Relaxed point defects in NbSnRh (F-43m)

Each is one defect in a periodic cell, named by the atoms that it adds and removes. Nearby atoms may have rearranged, and its site needn't be the most stable one. Unless it was free, the lattice is the bulk crystal's, which may come from another functional.

One interstitial H atom (HNb4Rh4Sn4, net moment 0.7 μB), relaxed in r2SCAN with the lattice free:
13
Lattice="0 0 -6.1485 6.2155 0.0136 0 6.2019 -6.2019 -6.1485" pbc="T T T"
Sn 6.319 -6.092 -9.198
Nb 9.354 -6.127 -9.171
Nb 6.283 -3.057 -9.171
Sn 9.318 -3.092 -9.198
Rh 4.711 -4.599 -7.658
Sn 9.386 -6.159 -6.116
Nb 6.271 -6.139 -6.139
Nb 3.15 -3.058 -6.139
Sn 6.251 -3.025 -6.116
Rh 7.819 -4.592 -4.624
Rh 4.718 -1.491 -4.532
H 4.718 -1.491 -2.879
Rh 1.61 -1.498 -1.509
